Relaxed structures: amorphous As22Ga15Ge9S54

A learned potential made each cell by melting and quenching, and set its density. DFT then relaxed only the atoms.

A cell of the glass (As18Ga12Ge7S43), relaxed in r2SCAN-D3:
80
Lattice="12.6956 0 0 0 12.6956 0 0 0 12.6956" pbc="T T T"
S 10.016 7.118 0.116
As 4.338 0.206 0.2
As 4.452 10.438 0.755
S 7.727 0.686 0.958
S 8.354 4.052 0.981
Ga 9.601 2.114 1.326
S 4.728 3.32 1.37
As 10.253 5.341 1.428
S 0.708 9.342 1.504
Ge 7.735 11.163 1.512
As 1.519 0.081 2.119
S 1.298 3.409 2.405
As 2.478 10.496 2.391
S 9.688 10.893 2.51
Ga 6.543 3.791 2.603
S 5.861 10.586 2.566
As 0.596 7.463 3.036
S 3.446 0.508 3.141
Ga 3.345 2.812 3.139
S 10.717 2.165 3.341
As 9.4 8.81 3.298
S 5.886 5.762 3.527
S 7.168 2.246 4.065
Ga 0.082 3.121 4.233
S 2.231 7.953 4.412
As 11.541 8.494 4.529
S 12.31 10.6 4.603
Ga 9.133 3.044 4.743
S 9.369 5.412 4.699
Ge 7.295 5.861 5.162
S 3.954 3.417 5.29
S 7.813 11.371 5.331
S 12.462 5.067 5.446
S 0.748 1.453 5.602
As 8.78 9.416 5.681
Ga 1.426 9.744 5.653
S 6.802 8.038 5.782
S 3.209 11.012 6.194
Ge 2.275 2.75 6.533
S 9.712 2.166 6.715
S 6.973 4.81 7.214
Ge 0.884 4.625 7.323
S 6.076 1.047 7.407
As 3.783 7.22 7.504
S 0.434 8.678 7.47
Ga 7.292 11.793 7.478
Ga 7.799 2.579 7.692
Ge 3.73 9.705 7.89
As 9.086 5.507 8.196
Ga 6.817 8.06 8.162
S 12.482 12.094 8.398
S 2.719 1.471 8.477
S 5.931 10.182 8.525
S 8.966 7.701 8.672
As 1.743 6.512 8.779
S 12.344 3.576 8.912
S 8.948 11.317 9.023
S 5.25 6.873 9.165
Ge 0.584 10.112 9.157
As 10.617 0.213 9.273
Ga 4.85 1.501 9.354
S 2.704 10.466 9.749
Ga 1.564 2.951 9.884
S 2.93 4.827 9.892
As 7.881 2.782 10.155
S 8.478 4.955 10.297
S 5.695 3.293 10.375
S 5.118 12.468 10.84
S 12.204 9.333 10.914
As 8.14 12.479 11.382
As 10.64 12.378 11.727
As 11.155 5.455 11.79
S 3.239 7.803 11.847
S 1.801 2.51 12.058
Ga 1.087 8.234 12.116
S 7.662 10.377 12.127
Ge 2.924 5.524 12.245
As 1.916 0.313 12.323
S 10.964 1.846 12.255
S 0.537 6.053 12.647

A cell of the glass (As18Ga12Ge7S44), relaxed in r2SCAN-D3:
81
Lattice="12.7507 0 0 0 12.7507 0 0 0 12.7507" pbc="T T T"
S 4.565 6.642 0.137
Ge 6.753 6.726 0.116
As 6.663 2.503 0.636
Ga 4.657 11.626 0.745
S 2.833 0.198 0.792
As 0.871 3.808 0.821
As 11.698 8.017 0.754
S 1.234 7.781 0.945
S 4.388 3.211 1.048
Ge 8.709 12.413 1.029
S 8.034 5.419 1.41
S 6.545 0.254 1.504
S 11.566 4.4 1.495
As 11.565 10.418 1.724
S 9.943 1.275 1.753
Ga 4.221 5.416 1.989
As 1.649 5.865 2.041
S 9.242 10.438 2.141
S 4.756 10.017 2.292
As 3.377 1.531 2.491
S 1.433 2.657 2.747
As 10.96 7.418 3.034
As 12.301 5.422 3.439
S 7.054 2.775 3.598
Ge 7.281 4.964 3.558
Ga 9.092 1.765 3.84
As 12.327 9.327 3.837
S 5.303 5.886 3.865
As 4.89 11.523 3.965
Ga 9.012 10.638 4.634
S 2.736 11.792 4.605
S 10.761 2.69 4.937
S 8.642 5.725 5.121
S 7.433 9.095 5.101
S 8.188 12.732 5.183
S 11.103 10.381 5.352
S 2.6 5.196 5.711
S 4.035 8.489 5.681
S 4.64 2.01 5.911
As 5.539 10.107 5.942
Ga 9.375 3.861 6.233
Ga 3.031 0.466 6.322
S 12.61 7.013 6.318
S 1.007 1.351 6.637
As 0.565 4.922 6.744
Ge 3.972 3.881 6.872
S 7.704 2.734 7.252
Ge 8.508 0.707 7.402
As 8.814 7.906 7.427
S 5.586 5.268 7.511
Ga 4.29 7.128 7.475
S 0.618 10.398 7.835
S 10.56 0.327 8.114
S 10.71 4.428 8.144
Ga 0.641 8.171 8.102
S 7.029 12.22 8.452
S 3.773 12.332 8.493
As 1.085 2.077 8.698
S 3.012 3.443 8.891
As 10.218 6.652 8.912
S 2.526 7.095 8.945
S 5.466 8.762 8.955
Ge 1.217 5.147 9.278
S 9.068 9.231 9.273
Ga 4.059 10.325 9.804
As 9.461 3.48 9.938
S 12.107 7.351 9.859
Ge 0.931 11.178 9.879
As 2.327 0.408 10.006
Ga 7.288 8.44 10.347
Ga 10.657 0.325 10.391
Ga 6.86 0.132 10.588
S 7.253 6.001 10.687
S 2.264 9.804 11.03
As 9.492 5.716 11.118
S 6.366 2.243 11.15
S 10.993 2.445 11.182
S 11.995 11.496 11.258
S 5.461 11.255 11.395
S 8.81 12.01 11.558
S 7.432 8.779 12.599

A cell of the glass (As18Ga12Ge8S44), relaxed in r2SCAN-D3:
82
Lattice="12.8014 0 0 0 12.8014 0 0 0 12.8014" pbc="T T T"
As 7.392 2.181 0.082
S 12.6 6.746 0.32
As 9.858 8.175 0.319
Ga 2.006 7.061 0.403
As 7.6 9.29 0.554
As 6.471 4.246 1.114
Ge 1.019 2.595 1.209
S 11.563 2.879 1.315
S 1.147 0.106 1.374
S 4.156 1.738 1.418
S 10.812 11.776 1.565
S 4.055 10.635 1.667
As 8.918 1.433 1.987
Ga 3.35 12.633 2.341
As 8.542 4.562 2.411
S 2.859 7.274 2.456
S 7.627 12.476 2.608
Ge 2.812 9.394 3.02
As 9.223 10.963 2.961
As 12.521 12.297 2.981
S 1.479 3.345 3.296
As 0.339 9.908 3.348
Ge 3.521 2.47 3.449
S 5.931 7.291 3.415
S 8.168 2.71 3.678
S 9.33 7.729 3.792
S 4.765 4.156 4.15
Ge 7.737 6.176 4.073
S 3.437 0.516 4.527
S 6.934 10.28 5.004
S 3.602 9.347 5.135
As 11.023 7.343 5.243
S 9.936 11.767 5.264
As 5.643 8.445 5.352
S 10.872 5.084 5.532
S 0.507 10.093 5.603
Ga 5.857 3.65 6.017
As 12.551 1.323 6.253
S 7.25 5.551 6.293
Ga 8.713 10.005 6.383
Ge 11.954 11.692 6.352
As 6.976 1.443 6.458
S 9.945 8.229 7.039
Ga 9.302 4.826 7.109
S 8.762 2.517 7.541
S 4.053 4.109 7.541
S 1.254 1.358 8.015
As 10.976 1.968 8.091
S 2.537 10.508 8.134
Ge 5.589 11.04 8.077
S 5.647 0.815 8.29
S 8.169 11.169 8.31
Ga 3.795 2.141 8.649
As 11.766 11.056 8.707
As 12.108 4.88 8.918
S 4.207 7.454 8.952
Ge 1.181 12.05 9
S 0.311 6.92 9.108
S 9.922 5.371 9.176
S 7.79 7.881 9.402
Ge 4.586 5.363 9.464
As 10.386 0.093 9.666
S 6.574 4.718 10.064
Ga 8.723 9.738 10.126
Ga 5.827 8.361 10.252
Ga 2.99 10.294 10.379
S 5.246 10.584 10.448
As 2.539 4.546 10.671
S 3.289 2.433 10.792
S 12.491 4.113 11.021
S 2.074 12.284 10.972
Ga 12.644 7.763 11.123
S 10.768 9.235 11.25
S 11.772 0.505 11.344
S 8.888 2.855 11.353
S 1.823 8.914 11.782
S 8.001 10.937 11.945
Ga 11.049 2.558 11.95
Ga 7.146 5.757 12.1
S 9.371 6.137 12.458
S 5.956 7.768 12.495
S 3.159 5.107 12.704

A cell of the glass (As18Ga12Ge7S44), relaxed in r2SCAN-D3:
81
Lattice="12.7507 0 0 0 12.7507 0 0 0 12.7507" pbc="T T T"
Ge 12.134 3.915 0.05
S 6.204 3.965 0
As 1.842 4.49 0.034
As 2.913 12.339 0.095
S 7.77 10.066 0.419
As 8.384 4.646 0.788
S 4.062 1.294 0.928
S 11.619 1.877 1.064
S 12.406 11.003 1.129
S 8.221 0.809 1.689
S 1.771 5.928 1.746
S 11.118 5.021 1.772
Ge 12.448 6.818 1.761
As 5.069 8.798 2.067
As 5.27 6.303 2.158
Ge 8.147 10.115 2.61
S 9.486 8.308 2.829
As 7.564 5.618 2.977
As 12.399 2.537 3.235
As 2.815 8.635 3.158
S 2.322 10.879 3.361
As 9.096 12.291 3.359
S 6.86 3.57 3.728
S 12.638 7.748 3.794
As 5.591 11.918 3.945
S 3.607 2.644 4.045
S 10.388 2.465 4.126
As 6.254 9.542 4.082
S 0.595 0.786 4.341
S 4.61 6.239 4.317
As 10.833 8.934 4.49
Ge 5.009 4.14 4.811
S 7.538 12.588 4.965
S 10.02 5.489 5.222
Ga 1.885 2.298 5.4
S 3.144 8.483 5.477
Ge 2.49 10.551 5.539
S 4.167 12.145 5.881
Ga 11.047 3.652 5.991
S 0.618 4.199 6.137
As 10.399 7.303 6.428
S 8.207 7.873 6.579
S 0.9 11.065 6.98
S 4.956 4.456 7.051
S 2.415 1.763 7.611
S 10.642 2.203 7.663
S 6.361 1.113 7.758
S 9.933 11.179 7.759
Ge 5.263 11.964 7.94
Ga 8.346 9.65 7.969
Ga 4.626 2.475 8.118
Ge 5.967 6.776 8.143
S 6.087 9.972 8.08
As 0.555 9.111 8.247
As 1.307 3.719 8.27
S 2.625 8.518 8.705
As 12.142 2.338 9.265
S 7.5 5.304 9.25
S 3.632 12.14 9.464
S 10.957 5.85 9.791
Ga 10.447 10.696 9.882
S 8.842 8.989 10.16
S 12.692 10.329 10.169
S 4.296 3.176 10.284
Ga 9.004 6.683 10.518
S 5.049 7.056 10.536
As 10.734 3.831 10.718
Ga 5.777 4.931 10.747
Ga 2.785 7.505 10.778
S 1.489 5.669 10.885
S 6.522 0.144 11.2
As 4.732 11.323 11.244
S 10.188 12.545 11.299
S 1.426 0.631 11.449
Ga 5.362 1.948 12.005
S 2.593 9.062 12.397
Ga 0.387 9.478 12.401
Ga 12.286 12.728 12.533
S 8.239 6.683 12.659
S 11.776 7.727 12.651
Ga 8.287 12.177 12.695

A cell of the glass (As17Ga13Ge7S43), relaxed in r2SCAN-D3:
80
Lattice="12.6916 0 0 0 12.6916 0 0 0 12.6916" pbc="T T T"
Ga 5.996 1.277 0.027
S 4.534 3.205 0.353
Ga 10.888 12.518 0.397
As 0.274 7.552 0.453
S 9.59 8.14 0.635
Ga 6.705 4.115 0.73
Ga 12.073 5.242 0.736
S 12.52 11.119 0.921
S 6.303 9.934 1.022
Ge 1.48 12.591 1.075
Ga 2.53 3.5 1.439
Ga 7.491 7.978 1.473
S 10.271 1.44 1.791
Ga 7.57 11.744 1.947
S 6.079 0.654 2.191
S 0.989 1.829 2.19
S 3.848 8.377 2.648
S 7.833 4.03 2.688
As 0.259 8.286 2.725
S 2.726 11.73 2.77
S 11.925 4.687 2.912
S 2.866 5.08 2.969
Ge 0.891 6.008 3.502
S 9.017 11.16 3.544
S 7.217 7.446 3.634
Ge 10.273 0.303 3.679
Ge 2.236 9.52 3.777
Ga 1.34 0.468 4.04
As 6.32 3.486 4.216
Ge 5.315 8.378 4.31
S 12.095 12.187 4.635
S 5.566 10.528 4.852
As 7.26 1.206 5.046
S 9.384 1.866 5.035
S 10.173 6.291 5.323
As 9.898 8.551 5.324
S 1.139 6.44 5.712
S 7.293 4.754 5.834
As 4.163 1.633 5.878
S 1.983 1.225 6.004
S 4.61 7.095 5.972
S 11.985 3.546 6.192
Ge 11.903 5.772 6.594
S 11.528 9.402 6.551
As 6.8 10.575 6.748
As 7.915 8.338 6.939
As 7.049 1.629 7.507
As 4.153 3.395 7.603
As 6.569 4.026 7.79
S 10.724 0.413 7.859
Ga 4.376 8.178 7.924
Ge 11.596 2.617 8.137
As 4.739 1.033 8.21
S 2.004 8.253 8.4
S 5.281 10.172 8.366
Ga 10.994 8.507 8.531
S 11.663 6.307 8.736
S 1.461 11.912 8.735
S 8.775 8.872 8.909
S 0.867 2.756 9.094
S 9.691 3.353 9.07
As 8.938 1.247 9.219
S 4.606 6.54 9.519
Ga 12.08 12.039 9.501
As 2.38 6.458 9.762
Ga 1.523 9.989 9.853
S 11.867 9.821 10.278
S 11.443 0.913 11.149
Ga 0.772 2.036 11.245
S 5.618 12.233 11.228
As 7.072 10.61 11.615
S 2.812 9.69 11.698
S 7.472 2.708 11.825
As 9.093 6.567 11.783
S 2.379 0.532 11.866
As 2.485 7.561 12.107
S 1.132 4.05 12.339
S 10.13 4.689 12.452
S 6.851 6.332 12.594
S 8.655 12.033 12.58

A cell of the glass (As18Ga12Ge7S44), relaxed in r2SCAN-D3:
81
Lattice="12.7507 0 0 0 12.7507 0 0 0 12.7507" pbc="T T T"
As 5.948 7.754 0.132
S 11.972 9.627 0.056
Ge 8.529 12.134 0.297
Ga 5.576 3.72 0.365
As 11.945 5.755 0.382
S 1.282 4.553 0.819
S 2.375 8.12 0.81
S 9.328 6.904 0.856
Ge 0.132 7.886 1.101
Ge 10.674 1.735 1.211
S 8.215 10.152 1.152
Ga 3.016 5.958 1.347
As 12.699 0.26 1.389
S 8.885 0.688 2.069
As 5.508 1.209 2.182
S 1.346 1.459 2.564
S 5.722 3.315 2.639
S 10.844 3.445 2.557
Ga 0.335 3.488 2.766
As 12.166 11.088 2.987
S 1.68 10.86 3.157
S 12.719 7.83 3.346
S 3.812 6.001 3.453
S 4.497 0.34 3.889
As 3 3.952 4.006
As 1.923 8.819 4.001
S 5.561 9.707 4.333
S 0.933 4.458 4.695
S 11.756 12.175 4.884
As 9.177 8.974 4.975
As 7.33 10.798 5.162
S 7.707 7.247 5.415
S 7.671 3.595 5.551
As 9.813 2.918 5.732
Ge 4.043 1.435 5.889
S 4.149 3.651 5.943
S 2.033 0.612 6.136
Ga 5.745 8.378 6.146
S 1.078 8.96 6.217
S 10.565 5.006 6.405
Ga 12.204 10.61 6.447
Ga 8.326 5.414 6.734
S 10.28 9.283 6.953
S 5.784 0.868 7.131
S 9.37 12.686 7.063
S 4.192 7.34 7.273
S 6.932 10.073 7.312
S 12.084 2.079 7.782
Ga 2.741 8.923 7.893
As 9.866 1.896 8.03
S 1.23 5.282 8.103
Ga 12.026 4.29 8.277
Ga 5.575 11.707 8.265
Ga 1.772 12.69 8.261
S 12.623 11.417 8.53
As 6.759 3.329 8.701
S 7.228 5.499 8.715
S 3.455 11.025 8.662
Ge 9.766 11.135 8.716
S 4.794 3.584 9.772
S 1.644 8.442 9.859
S 1.913 1.476 10
S 7.124 11.65 9.965
S 10.758 4.694 10.111
Ge 1.647 5.917 10.264
As 4.146 1.479 10.518
S 8.899 8.528 10.663
As 11.945 6.486 10.817
As 8.143 2.291 10.916
S 5.208 8.717 11.039
As 10.58 1.752 11.419
Ga 3.056 9.241 11.481
As 6.765 0.341 11.615
As 8.036 6.739 11.72
Ge 0.885 11.989 11.673
S 10.305 12.258 11.654
S 2.917 11.328 12.353
S 4.683 5.722 12.51
S 3.926 2.164 12.696
S 7.779 3.56 12.685
Ga 9.767 8.956 12.71
